Relaxed point defects in Pb5Zr3Ti2O15 (Cm)

Each is one defect in a periodic cell, named by the atoms that it adds and removes. Nearby atoms may have rearranged, and its site needn't be the most stable one. Unless it was free, the lattice is the bulk crystal's, which may come from another functional.

Ti in place of one O atom (O59Pb20Ti9Zr12, charge +4), loosely relaxed in r2SCAN:
100
Lattice="6.7094 2.8895 6.939 8.6435 -8.6685 0.0103 10.5775 2.8895 -6.9184" pbc="T T T"
O 15.234 -2.829 -6.014
Pb 15.077 -0.177 -5.641
O 18.145 -4.218 -5.417
O 9.377 1.46 -5.327
Ti 13.402 -2.953 -5.068
O 11.692 3.222 -4.897
Pb 11.375 -0.024 -4.173
O 13.925 -4.342 -4.007
O 13.881 -1.447 -4.022
Zr 18.279 -5.712 -3.855
Pb 20.127 -2.476 -3.863
O 13.76 1.387 -3.901
O 16.311 -5.682 -3.449
O 16.209 0.145 -3.346
Pb 16.349 -2.997 -2.771
Pb 7.803 -0.066 -2.775
Pb 16.349 2.707 -2.775
O 18.71 -4.164 -2.454
O 10.049 -1.265 -2.546
O 10.302 1.533 -2.536
Zr 14.388 -5.799 -2.428
O 18.78 -1.362 -2.427
Zr 14.348 -0.02 -2.35
O 10.125 -4.114 -2.185
O 21.021 -2.808 -1.779
O 12.373 -0.146 -1.808
O 12.459 -5.687 -1.707
Ti 10.623 -5.716 -1.492
Pb 12.362 -2.659 -1.533
Pb 20.945 -0.13 -1.352
Pb 12.187 2.822 -1.407
O 15.082 -4.293 -1.259
Pb 3.327 0.001 -1.302
O 14.852 -1.566 -1.186
O 6.454 -1.405 -1.155
O 6.416 1.445 -1.181
O 14.882 1.534 -1.186
O 14.995 4.349 -1.103
Ti 19.131 -2.94 -0.935
Ti 10.557 -0.024 -0.911
O 8.656 -6.087 -0.725
O 17.292 2.881 -0.58
O 17.319 -2.768 -0.459
O 8.727 0.074 -0.544
Pb 8.582 2.758 -0.156
Pb 8.525 -2.761 -0.098
Pb 17.408 -0.096 -0.013
O 19.671 -4.309 0.221
O 10.998 -1.561 0.196
O 19.611 1.336 0.197
O 11.102 1.429 0.195
Zr 6.59 -5.738 0.333
O 2.35 -1.596 0.255
O 19.694 -1.445 0.259
Zr 15.229 -2.901 0.383
Zr 6.566 0.035 0.359
Zr 15.269 2.856 0.428
O 10.822 -5.575 0.469
Ti 9.479 -6.854 0.765
O 13.175 -3.105 0.794
O 4.602 -0.02 0.905
O 13.308 2.877 0.955
Pb 13.07 -5.641 1.207
Pb 21.79 -2.954 1.24
Pb 13.321 0.172 1.347
O 15.998 -4.408 1.485
O 7.214 -4.203 1.551
O 7.415 -1.386 1.571
O 15.899 1.366 1.606
O 7.35 1.452 1.621
O 15.872 -1.479 1.692
Ti 11.491 -2.712 1.87
Ti 2.981 -0.086 1.943
Ti 11.49 2.846 1.857
Pb 18.211 -3.141 2.215
O 9.652 2.934 2.172
O 9.663 -2.934 2.251
O 18.259 -0.02 2.268
Pb 9.367 0.07 2.731
O 12.053 -7.228 2.938
O 11.923 -4.313 2.873
O 20.577 -4.273 2.871
O 11.94 1.435 2.939
O 12.026 -1.406 2.957
Zr 16.243 -5.76 3.073
Zr 7.596 -2.825 3.102
Zr 16.276 -0.016 3.148
O 14.29 0.134 3.559
O 14.356 -5.562 3.727
O 16.962 -4.078 4.116
Pb 14.182 -2.992 4.076
O 8.11 -1.242 4.356
Zr 12.434 -5.832 4.542
O 8.208 1.549 4.504
Zr 12.401 0.055 4.585
O 10.445 -0.054 5.152
O 12.797 -4.156 5.668
O 13.148 -1.435 5.73
Ti 8.689 -0.14 5.992
Pb 6.735 2.279 6.487

Ti in place of one O atom (O59Pb20Ti9Zr12, charge +6), loosely relaxed in r2SCAN:
100
Lattice="6.7094 2.8895 6.939 8.6435 -8.6685 0.0103 10.5775 2.8895 -6.9184" pbc="T T T"
O 15.235 -2.801 -5.961
Pb 15.109 -0.257 -5.642
O 9.22 1.529 -5.358
O 18.072 -4.272 -5.295
Ti 13.441 -3.029 -5.034
O 11.677 3.131 -4.638
Pb 11.546 -0.201 -4.167
O 13.847 -1.408 -4.026
O 13.748 1.405 -3.983
O 13.905 -4.335 -3.897
Zr 9.662 2.846 -3.727
O 16.311 -5.728 -3.383
O 16.208 0.188 -3.3
Pb 16.222 2.731 -2.841
Pb 16.466 -3.048 -2.739
Pb 7.736 0.008 -2.711
O 10.159 -4.433 -2.481
O 18.873 -1.357 -2.471
Zr 14.385 -5.792 -2.393
O 18.657 -4.228 -2.372
O 10.185 -1.466 -2.416
O 10.133 1.365 -2.424
Zr 14.348 -0.055 -2.35
O 21.022 -2.908 -1.835
O 12.368 -0.074 -1.818
O 12.484 -5.846 -1.665
Pb 12.234 -2.725 -1.438
Pb 20.891 -0.056 -1.299
Pb 12.349 2.79 -1.349
Ti 10.653 -5.63 -1.192
O 6.505 1.433 -1.151
O 14.782 1.595 -1.221
O 15.021 4.376 -1.172
O 15.161 -4.362 -1.141
O 14.901 -1.52 -1.12
O 6.341 -1.364 -1.148
Ti 19.198 -3.018 -0.857
Ti 10.544 0.056 -0.943
O 17.272 2.949 -0.557
O 17.375 -2.739 -0.489
O 8.748 -0.077 -0.486
Pb 17.155 5.157 -0.502
O 8.778 -5.86 -0.327
Pb 8.634 -2.692 -0.081
Pb 8.535 2.837 -0.146
Pb 17.459 -0.222 -0.027
O 19.67 1.452 0.129
O 11.114 -4.355 0.153
O 2.35 -1.477 0.226
O 11.12 1.422 0.247
O 11.01 -7.245 0.327
O 19.633 -4.34 0.326
O 11.101 -1.506 0.31
O 19.684 -1.386 0.266
Zr 6.61 -5.674 0.417
Zr 15.296 -2.882 0.386
Zr 6.524 0.041 0.414
Zr 15.3 2.796 0.44
O 13.314 3.002 0.875
Ti 9.305 -7.047 0.995
Pb 13.045 -5.518 1.049
O 13.366 -3.066 1.031
O 4.644 0.102 1.177
Pb 22.025 -3.132 1.331
Pb 13.196 0.044 1.314
Ti 2.849 -0.363 1.547
O 16.152 -4.361 1.585
O 7.157 -4.183 1.644
O 7.434 -1.38 1.582
O 7.446 1.447 1.633
O 16.073 -1.518 1.689
O 15.817 1.348 1.67
Ti 11.46 -2.797 1.784
Ti 11.492 2.876 1.88
O 9.644 -2.966 2.271
O 18.297 0.052 2.262
Pb 18.041 -2.994 2.509
Pb 9.372 0.122 2.526
O 9.743 2.809 2.475
O 11.822 -4.498 2.901
O 12.089 1.404 2.907
Pb 9.572 -5.289 3.024
O 12.044 -1.544 2.99
O 12.059 4.301 2.974
Zr 16.167 -5.743 3.126
Zr 7.575 -2.789 3.119
Zr 16.292 0.01 3.156
O 14.216 -5.828 3.56
O 14.325 -0.164 3.644
Pb 14.221 -2.608 4.005
O 16.951 -4.269 4.44
O 8.122 -1.219 4.372
Zr 12.473 -5.59 4.642
Zr 12.375 0.069 4.582
O 8.133 1.558 4.57
O 10.416 0.103 5.088
Pb 10.118 2.901 5.144
O 12.973 -4.174 5.809
O 13.066 -1.461 5.766
Ti 8.646 -0.129 5.839

Ti in place of one O atom (O59Pb20Ti9Zr12, charge -2), loosely relaxed in r2SCAN:
100
Lattice="6.7094 2.8895 6.939 8.6435 -8.6685 0.0103 10.5775 2.8895 -6.9184" pbc="T T T"
O 15.303 -2.973 -6.003
Pb 14.977 -0.044 -5.706
O 18.12 -4.342 -5.391
O 9.286 1.392 -5.284
Ti 13.439 -2.932 -5.078
O 11.693 3.034 -4.658
Pb 11.406 0.069 -4.21
O 13.833 -4.371 -4.005
O 13.967 -1.532 -3.985
O 13.693 1.151 -4.035
Zr 18.266 -5.722 -3.836
O 16.307 -5.654 -3.338
O 16.218 0.166 -3.342
Pb 16.34 -2.962 -2.773
Pb 7.766 0.02 -2.781
O 10.046 -1.336 -2.551
O 10.182 1.403 -2.556
O 9.845 -4.291 -2.482
O 18.782 -4.209 -2.487
O 18.711 -1.439 -2.489
Zr 14.355 -5.788 -2.438
Zr 14.348 0.012 -2.381
O 20.989 -2.677 -1.953
O 12.376 -0.094 -1.796
O 12.421 -5.734 -1.748
Pb 12.269 -2.664 -1.39
Pb 21 -0.093 -1.361
O 14.833 1.687 -1.351
Pb 12.329 2.959 -1.377
O 14.96 -4.21 -1.289
Ti 10.618 -5.505 -1.187
O 6.428 -1.399 -1.205
O 15.021 -1.449 -1.163
O 6.409 1.458 -1.188
Pb 3.097 0.258 -1.084
Ti 19.144 -2.91 -0.976
Ti 10.538 0.084 -0.957
O 14.137 4.425 -0.759
O 8.68 0.075 -0.597
O 8.785 -5.906 -0.486
O 17.34 -2.903 -0.531
O 17.375 2.583 -0.459
Pb 8.738 -2.736 -0.063
Pb 8.647 2.771 -0.105
Pb 17.382 0.025 -0.046
O 11.062 -4.142 0.114
O 19.807 -4.27 0.18
O 19.724 -1.483 0.2
O 10.932 -1.409 0.184
O 19.768 1.259 0.193
O 10.967 1.494 0.188
O 2.443 -1.778 0.28
Zr 6.6 0.02 0.345
Zr 15.283 2.928 0.327
Zr 6.697 -5.776 0.383
Zr 15.246 -2.908 0.36
Ti 9.636 -7.262 0.726
O 13.284 -2.758 0.866
O 13.292 2.642 0.988
Pb 12.677 -5.9 1.06
Pb 21.74 -2.909 1.139
O 4.702 -0.115 1.056
Pb 13.293 0.159 1.296
O 15.764 1.274 1.435
O 16.034 -4.377 1.511
O 7.422 -1.424 1.54
O 7.307 -4.282 1.607
O 16.029 -1.526 1.643
O 7.387 1.468 1.575
Ti 11.536 -2.861 1.83
Ti 11.518 2.847 1.882
Ti 3.014 -0.031 2.046
O 18.27 0.06 2.207
O 9.659 2.985 2.164
O 9.655 -2.921 2.251
Pb 18.017 -3.019 2.414
Pb 9.568 -0.072 2.787
Pb 9.517 -5.411 2.875
O 11.915 -4.391 2.872
O 20.679 -4.353 2.915
O 11.921 -1.452 2.94
O 11.841 1.371 2.933
Zr 16.3 -5.777 3.073
Zr 7.579 -2.843 3.095
Zr 16.272 0.048 3.092
O 3.603 1.233 3.266
O 14.245 0.087 3.466
O 14.432 -5.586 3.809
Pb 14.499 -2.977 4.135
Pb 5.891 -0.071 4.082
O 16.857 -4.068 4.159
O 8.209 -1.362 4.362
O 8.099 1.412 4.515
Zr 12.45 -5.832 4.61
Zr 12.444 -0.001 4.579
O 10.469 -0.144 5.091
O 13.127 -1.495 5.74
O 12.993 -4.267 5.766
Ti 8.676 -0.159 5.998
Pb 6.522 2.347 6.194

Ti in place of one O atom (O59Pb20Ti9Zr12, charge -4), loosely relaxed in r2SCAN:
100
Lattice="6.7094 2.8895 6.939 8.6435 -8.6685 0.0103 10.5775 2.8895 -6.9184" pbc="T T T"
O 15.317 -2.958 -6.039
Pb 15.157 -0.086 -5.644
O 18.092 -4.319 -5.351
O 9.267 1.398 -5.278
Ti 13.453 -2.94 -5.095
O 11.695 2.925 -4.681
Pb 11.451 0.097 -4.234
O 13.878 -4.375 -4.008
O 13.999 -1.563 -3.986
O 13.741 1.111 -4.031
Zr 18.268 -5.701 -3.832
O 16.251 0.036 -3.393
O 16.314 -5.723 -3.295
Pb 16.321 -2.919 -2.754
Pb 7.803 0.06 -2.768
O 10.083 -1.35 -2.553
O 10.172 1.37 -2.552
O 9.761 -4.293 -2.487
Zr 14.368 -5.791 -2.424
O 18.764 -4.284 -2.421
Zr 14.405 0.008 -2.384
O 18.404 -1.45 -2.136
O 20.908 -2.702 -1.986
O 12.372 -5.69 -1.87
O 12.418 -0.1 -1.828
Pb 12.328 -2.684 -1.429
Pb 21.03 -0.036 -1.381
Pb 12.257 3.048 -1.408
O 14.903 -4.212 -1.281
O 14.902 1.65 -1.331
Ti 10.585 -5.489 -1.224
O 15.087 -1.48 -1.179
O 6.413 -1.42 -1.163
O 6.389 1.444 -1.166
Pb 3.098 0.265 -1.063
Ti 19.098 -2.822 -1.014
Ti 10.582 0.097 -0.986
O 14.1 4.444 -0.784
O 8.703 -0.022 -0.571
O 8.785 -5.946 -0.495
O 17.315 -3.159 -0.392
O 17.429 2.582 -0.388
Pb 17.35 -5.688 -0.089
Pb 8.702 -2.604 -0.126
Pb 17.429 0.121 -0.087
O 11.045 -4.138 0.057
O 11.023 -1.4 0.146
O 19.828 -4.35 0.236
O 19.749 1.195 0.183
O 10.994 1.482 0.173
Zr 6.721 -5.785 0.338
O 2.496 -1.793 0.297
O 19.762 -1.552 0.27
Zr 15.285 2.953 0.311
Zr 15.274 -2.92 0.388
Zr 6.623 0.032 0.384
Ti 9.681 -7.265 0.756
O 13.297 -2.766 0.818
O 4.706 -0.125 1.039
O 13.323 2.665 1.016
Pb 12.559 -5.913 1.08
Pb 21.709 -2.919 1.117
Pb 13.307 0.236 1.291
O 15.784 1.301 1.446
O 7.2 -4.223 1.507
O 15.901 -4.449 1.555
O 7.366 -1.45 1.591
Ti 11.546 -2.726 1.747
O 15.998 -1.548 1.688
O 7.386 1.411 1.668
Ti 11.508 2.894 1.85
Ti 3.033 -0.083 2.034
O 9.681 -2.675 2.136
O 18.288 0.024 2.241
O 9.635 3.027 2.165
Pb 18.07 -2.991 2.463
Pb 9.569 -5.265 2.731
Pb 9.492 -0.135 2.757
O 11.836 -4.305 2.881
O 20.655 -4.347 2.93
O 12.006 -1.397 2.907
O 11.831 1.395 2.912
Zr 16.289 -5.785 3.093
Zr 7.69 -2.971 3.12
Zr 16.279 0.067 3.073
O 3.636 1.163 3.285
O 14.257 0.171 3.472
O 14.411 -5.614 3.842
Pb 14.466 -2.967 4.076
Pb 5.866 -0.019 4.074
O 16.833 -4.066 4.16
O 8.233 -1.443 4.382
Zr 12.437 0.038 4.55
Zr 12.376 -5.821 4.56
O 8.095 1.375 4.561
O 10.479 -0.198 5.084
O 13.114 -1.526 5.661
O 12.959 -4.303 5.755
Ti 8.696 -0.129 6.009
Pb 6.482 2.331 6.197

Ti in place of one O atom (O59Pb20Ti9Zr12, charge +3, atomic moments summing to 0.9 μB), loosely relaxed in r2SCAN:
100
Lattice="6.7094 2.8895 6.939 8.6435 -8.6685 0.0103 10.5775 2.8895 -6.9184" pbc="T T T"
O 15.244 -2.896 -6.039
Pb 15.06 -0.071 -5.63
O 18.151 -4.251 -5.427
O 9.399 1.423 -5.319
Ti 13.425 -2.926 -5.075
O 11.679 3.186 -4.85
Pb 11.371 0.012 -4.193
O 13.938 -4.355 -4.032
O 13.932 -1.481 -4.007
Zr 18.274 -5.7 -3.867
Pb 20.093 -2.542 -3.858
O 13.753 1.326 -3.946
O 16.307 -5.696 -3.441
O 16.216 0.168 -3.354
Pb 16.329 -2.963 -2.761
Pb 7.787 -0.048 -2.774
Pb 16.384 2.691 -2.796
O 10.04 -1.251 -2.572
O 18.756 -4.2 -2.459
O 10.32 1.52 -2.544
Zr 14.368 -5.794 -2.425
O 18.744 -1.406 -2.419
Zr 14.342 -0.01 -2.356
O 10.104 -4.065 -2.183
O 12.435 -5.657 -1.757
O 21.028 -2.808 -1.782
O 12.384 -0.173 -1.794
Pb 12.32 -2.686 -1.552
Ti 10.58 -5.7 -1.471
Pb 12.136 2.84 -1.431
O 15.047 -4.269 -1.272
Pb 20.998 -0.136 -1.348
O 14.94 -1.535 -1.188
O 6.456 -1.395 -1.172
Pb 3.316 0.065 -1.203
O 6.404 1.465 -1.16
O 14.888 1.549 -1.205
O 15.017 4.381 -1.062
Ti 19.134 -2.938 -0.911
Ti 10.546 -0.028 -0.93
O 8.616 -5.986 -0.71
O 8.717 0.068 -0.56
O 17.295 2.884 -0.587
O 17.325 -2.851 -0.443
Pb 17.296 5.143 -0.409
Pb 8.552 -2.779 -0.1
Pb 8.55 2.794 -0.14
Pb 17.404 -0.063 -0.004
O 19.703 -4.345 0.213
O 10.965 -1.583 0.172
O 19.61 1.304 0.201
O 11.096 1.404 0.183
Zr 6.642 -5.737 0.339
O 2.372 -1.651 0.253
O 19.693 -1.494 0.26
Zr 15.218 -2.897 0.383
Zr 6.584 0.028 0.365
Zr 15.249 2.845 0.42
O 10.833 -5.455 0.464
Ti 9.594 -6.888 0.72
O 13.167 -3.09 0.772
O 4.641 -0.08 0.955
O 13.315 2.816 0.984
Pb 13.053 -5.621 1.195
Pb 21.79 -2.878 1.245
Pb 13.238 0.206 1.315
O 15.932 -4.44 1.472
O 7.231 -4.225 1.576
O 7.412 -1.41 1.568
O 15.946 1.34 1.551
O 7.364 1.437 1.636
O 15.921 -1.522 1.716
Ti 11.488 -2.729 1.876
Ti 11.475 2.888 1.855
Ti 2.971 -0.037 1.967
O 9.634 2.962 2.153
Pb 18.186 -3.081 2.252
O 9.664 -2.938 2.265
O 18.278 -0.039 2.274
Pb 9.384 0.084 2.743
O 11.954 -4.302 2.882
O 20.579 -4.274 2.877
O 12.011 -1.399 2.939
O 11.893 1.43 2.917
O 12.055 -7.202 2.966
Zr 16.252 -5.762 3.089
Zr 7.611 -2.844 3.108
Zr 16.264 -0.007 3.137
O 14.276 0.157 3.526
O 14.371 -5.57 3.762
O 16.926 -4.055 4.104
Pb 14.205 -2.987 4.091
O 8.091 -1.251 4.356
O 8.213 1.537 4.505
Zr 12.444 -5.821 4.554
Zr 12.4 0.066 4.575
O 10.44 -0.107 5.133
O 12.798 -4.144 5.662
O 13.108 -1.423 5.727
Ti 8.706 -0.153 5.984

Ti in place of one O atom (O59Pb20Ti9Zr12, charge +5, atomic moments summing to 0.8 μB), loosely relaxed in r2SCAN:
100
Lattice="6.7094 2.8895 6.939 8.6435 -8.6685 0.0103 10.5775 2.8895 -6.9184" pbc="T T T"
O 15.222 -2.787 -6.007
Pb 15.084 -0.177 -5.648
O 18.041 -4.208 -5.339
O 9.362 1.463 -5.336
Ti 13.396 -2.945 -5.068
O 11.639 3.147 -4.827
Pb 11.352 -0.057 -4.206
O 13.959 -4.307 -3.992
O 13.892 -1.418 -4.011
O 13.813 1.44 -3.933
Zr 18.247 -5.769 -3.809
O 16.296 -5.7 -3.404
O 16.226 0.193 -3.309
Pb 16.354 -2.982 -2.786
Pb 7.769 -0.05 -2.79
Pb 16.237 2.71 -2.811
O 10.091 -1.288 -2.562
O 10.239 1.477 -2.496
Zr 14.363 -5.774 -2.42
O 18.699 -4.204 -2.397
O 18.774 -1.378 -2.422
Zr 14.33 -0.034 -2.355
O 10.137 -4.132 -2.129
O 21.029 -2.786 -1.771
O 12.376 -0.105 -1.788
O 12.462 -5.515 -1.671
Pb 12.294 -2.693 -1.591
Pb 3.607 -0.318 -1.508
Ti 10.645 -5.779 -1.439
Pb 12.203 2.812 -1.396
Pb 20.906 -0.129 -1.331
O 15.141 -4.285 -1.232
O 14.951 -1.519 -1.175
O 6.293 -1.325 -1.195
O 6.414 1.486 -1.159
O 14.859 1.557 -1.203
O 14.976 4.34 -1.11
Ti 19.137 -2.966 -0.991
Ti 10.542 -0.001 -0.937
O 8.669 -5.922 -0.585
O 8.692 -0.002 -0.556
O 17.309 2.873 -0.584
O 17.366 -2.759 -0.394
Pb 8.508 2.823 -0.201
Pb 8.59 -2.7 -0.083
Pb 17.359 -0.139 -0.018
O 10.97 -1.584 0.172
O 2.325 -1.373 0.169
O 11.079 1.411 0.197
O 19.66 1.45 0.226
O 11.033 -6.583 0.32
O 19.713 -4.273 0.258
O 19.72 -1.393 0.286
Zr 6.565 -5.675 0.351
Zr 15.189 -2.887 0.379
Zr 6.58 0.036 0.359
Zr 15.275 2.851 0.435
O 13.161 -3.073 0.766
Ti 9.269 -6.973 0.866
O 4.6 0.039 0.873
O 13.308 2.83 0.953
Pb 13.136 -5.793 1.226
Pb 21.766 -2.906 1.227
Pb 13.273 0.249 1.302
O 16.015 -4.349 1.528
O 7.164 -4.167 1.59
O 7.423 -1.353 1.61
O 15.925 1.371 1.616
O 7.322 1.498 1.597
O 15.903 -1.47 1.689
Ti 11.531 -2.688 1.836
Ti 2.957 -0.08 1.891
Ti 11.474 2.902 1.86
Pb 18.162 -3.087 2.142
O 9.67 -2.967 2.173
O 9.648 2.967 2.203
O 18.269 -0.002 2.293
Pb 9.358 0.076 2.675
O 11.91 -4.344 2.798
O 20.591 -4.27 2.912
O 11.907 1.466 2.939
Pb 9.641 -5.272 2.981
O 12.016 -1.4 2.958
O 3.446 1.415 2.951
Zr 16.26 -5.757 3.063
Zr 7.588 -2.817 3.129
Zr 16.274 -0.036 3.171
O 14.296 0.177 3.575
O 14.363 -5.558 3.73
Pb 14.214 -2.998 4.135
O 16.972 -4.136 4.26
O 8.233 -1.267 4.396
O 8.224 1.519 4.439
Zr 12.43 -5.825 4.545
Zr 12.43 0.033 4.55
O 10.469 0.149 5.173
O 12.84 -4.15 5.676
O 13.102 -1.426 5.736
Ti 8.649 -0.125 5.962
Pb 6.704 2.261 6.373

Ti in place of one O atom (O59Pb20Ti9Zr12, charge -1, atomic moments summing to 0.9 μB), loosely relaxed in r2SCAN:
100
Lattice="6.7094 2.8895 6.939 8.6435 -8.6685 0.0103 10.5775 2.8895 -6.9184" pbc="T T T"
O 15.294 -2.964 -5.988
Pb 14.987 -0.063 -5.708
O 18.147 -4.337 -5.405
O 9.285 1.395 -5.275
Ti 13.426 -2.929 -5.067
O 11.689 3.042 -4.693
Pb 11.395 0.06 -4.196
O 13.808 -4.355 -3.979
O 13.953 -1.498 -3.998
O 13.742 1.217 -4.025
Zr 18.25 -5.727 -3.824
O 16.302 -5.637 -3.335
O 16.219 0.157 -3.342
Pb 16.344 -2.962 -2.766
Pb 7.75 0.006 -2.781
O 10.058 -1.331 -2.565
O 9.963 -4.289 -2.47
O 18.776 -4.201 -2.495
O 18.713 -1.421 -2.468
O 10.169 1.408 -2.548
Zr 14.352 -5.788 -2.434
Zr 14.354 0.015 -2.373
O 20.989 -2.676 -1.943
O 12.377 -0.082 -1.804
O 12.433 -5.809 -1.674
Pb 12.266 -2.667 -1.395
Pb 20.974 -0.099 -1.373
Pb 12.32 2.95 -1.381
O 14.95 -4.21 -1.282
O 14.848 1.684 -1.338
Ti 10.614 -5.527 -1.196
O 6.417 -1.397 -1.205
O 15.015 -1.441 -1.156
Pb 3.153 0.175 -1.181
O 6.43 1.456 -1.202
Ti 19.144 -2.91 -0.982
Ti 10.537 0.084 -0.954
O 14.142 4.42 -0.761
O 8.68 0.057 -0.59
O 8.788 -5.914 -0.491
O 17.339 -2.907 -0.528
O 17.388 2.587 -0.449
Pb 8.731 -2.73 -0.056
Pb 8.649 2.767 -0.105
Pb 17.381 0.018 -0.048
O 11.068 -4.157 0.114
O 19.802 -4.271 0.18
O 19.714 -1.475 0.209
O 10.942 -1.416 0.177
O 19.77 1.273 0.193
O 10.964 1.492 0.191
O 2.465 -1.748 0.268
Zr 6.599 0.024 0.341
Zr 15.282 2.927 0.343
Zr 6.667 -5.766 0.387
Zr 15.246 -2.905 0.36
Ti 9.571 -7.265 0.73
O 13.285 -2.767 0.872
O 4.67 -0.054 0.992
O 13.291 2.642 0.984
Pb 12.707 -5.87 1.051
Pb 21.724 -2.916 1.134
Pb 13.295 0.15 1.304
O 16.039 -4.358 1.526
O 7.399 -1.428 1.541
O 15.77 1.283 1.456
O 7.309 -4.292 1.617
O 16.045 -1.526 1.647
O 7.374 1.472 1.577
Ti 11.537 -2.854 1.826
Ti 11.52 2.841 1.887
Ti 3.016 -0.032 2.015
O 9.652 -2.903 2.244
O 18.267 0.085 2.202
O 9.661 2.98 2.169
Pb 18.02 -3.037 2.406
Pb 9.572 -0.072 2.782
Pb 9.527 -5.387 2.882
O 11.913 -4.386 2.875
O 20.674 -4.354 2.918
O 11.928 -1.455 2.943
O 11.856 1.366 2.936
Zr 16.295 -5.775 3.063
Zr 7.581 -2.845 3.101
Zr 16.275 0.038 3.09
O 3.579 1.237 3.246
O 14.262 0.061 3.485
O 14.418 -5.564 3.781
Pb 14.456 -3.01 4.135
Pb 5.895 -0.087 4.096
O 16.878 -4.087 4.188
O 8.199 -1.344 4.363
O 8.111 1.431 4.514
Zr 12.438 -5.843 4.611
Zr 12.444 -0.007 4.583
O 10.467 -0.138 5.082
O 12.992 -4.261 5.75
O 13.122 -1.502 5.749
Ti 8.684 -0.155 6.005
Pb 6.495 2.309 6.173

Ti in place of one Pb atom (O60Pb19Ti9Zr12, charge +2), loosely relaxed in r2SCAN:
100
Lattice="6.7094 2.8895 6.939 8.6435 -8.6685 0.0103 10.5775 2.8895 -6.9184" pbc="T T T"
O 15.239 -2.939 -6.011
Pb 15.29 0.074 -5.519
O 17.839 -4.419 -5.328
O 9.358 1.391 -5.337
Ti 13.433 -2.78 -5.022
O 11.6 2.912 -4.728
Pb 11.285 -0.022 -4.509
Pb 20.11 -3.09 -4.171
O 13.885 -4.354 -4.036
O 13.883 1.424 -3.883
Zr 18.15 -5.826 -3.802
O 13.834 -1.429 -3.849
O 16.212 -5.88 -3.323
O 16.238 -0.081 -3.347
Pb 7.216 -0.037 -2.985
Pb 16.39 -2.874 -2.752
O 18.833 -4.388 -2.517
O 10.185 -4.269 -2.521
O 18.737 -1.607 -2.478
O 10.373 -1.329 -2.544
O 10.3 1.339 -2.536
Zr 14.306 -5.722 -2.371
Zr 14.42 0 -2.228
O 12.332 -5.613 -1.8
O 21.042 -3.069 -1.819
Pb 12.142 -3.009 -1.474
Pb 12.162 3 -1.473
O 5.929 -1.295 -1.382
Pb 3.718 -0.043 -1.389
Pb 21.004 0.101 -1.324
O 14.962 -4.266 -1.177
O 15.262 -1.528 -1.234
Ti 10.156 -0.002 -1.194
O 6.077 1.383 -1.201
O 15.308 1.494 -1.222
O 15.042 4.278 -1.188
Ti 10.524 -5.823 -0.973
Ti 19.177 -2.842 -0.984
O 8.434 -0.075 -0.76
O 8.62 -5.642 -0.595
O 13.125 0.006 -0.561
O 17.368 -3.046 -0.515
O 17.425 2.974 -0.46
Pb 17.255 -5.5 -0.077
Pb 8.682 -3.077 -0.064
Pb 17.302 0.043 -0.032
O 10.985 -7.148 0.173
O 19.621 -4.494 0.184
O 10.894 -4.17 0.2
O 19.73 -1.55 0.192
O 2.437 -1.438 0.196
O 10.91 -1.273 0.158
O 10.906 1.294 0.151
O 19.73 1.423 0.235
Zr 6.668 -5.809 0.368
Zr 15.194 -2.825 0.41
Zr 6.601 -0.004 0.358
Zr 15.2 2.871 0.354
O 13.272 2.928 0.838
O 13.246 -2.99 0.859
O 4.597 -0.015 0.888
Ti 12.058 0.015 0.927
Pb 13.364 -5.878 1.3
Pb 21.767 -2.695 1.251
O 7.301 -4.292 1.553
O 15.95 -4.339 1.563
O 7.123 -1.519 1.591
O 7.107 1.502 1.598
O 16.101 1.482 1.606
O 15.973 -1.397 1.651
Ti 11.417 2.995 1.736
Ti 11.469 -3.005 1.789
Ti 2.878 -0.061 1.9
O 9.616 -2.788 2.249
O 18.326 -0.021 2.226
O 9.592 2.848 2.206
O 12.008 -1.265 2.551
O 11.978 1.305 2.553
Pb 18.038 -2.683 2.728
Pb 9.316 -0.029 2.805
O 11.959 -7.199 2.895
O 20.552 -4.411 2.964
O 11.876 -4.293 2.975
Zr 16.324 -5.745 3.147
Zr 16.194 0.05 3.141
Zr 7.683 -2.941 3.153
O 14.295 -5.629 3.535
O 14.371 0.2 3.855
Pb 14.414 -3.01 4.149
Pb 5.922 -0.028 4.164
O 16.739 -4.145 4.423
O 8.068 -1.377 4.434
Zr 12.389 -0.072 4.371
O 8.147 1.403 4.426
Zr 12.439 -5.817 4.551
O 10.371 -0.086 4.929
O 13.005 -4.284 5.723
O 12.8 -1.553 5.659
Ti 8.652 0.006 6.019
Pb 6.801 2.737 6.878
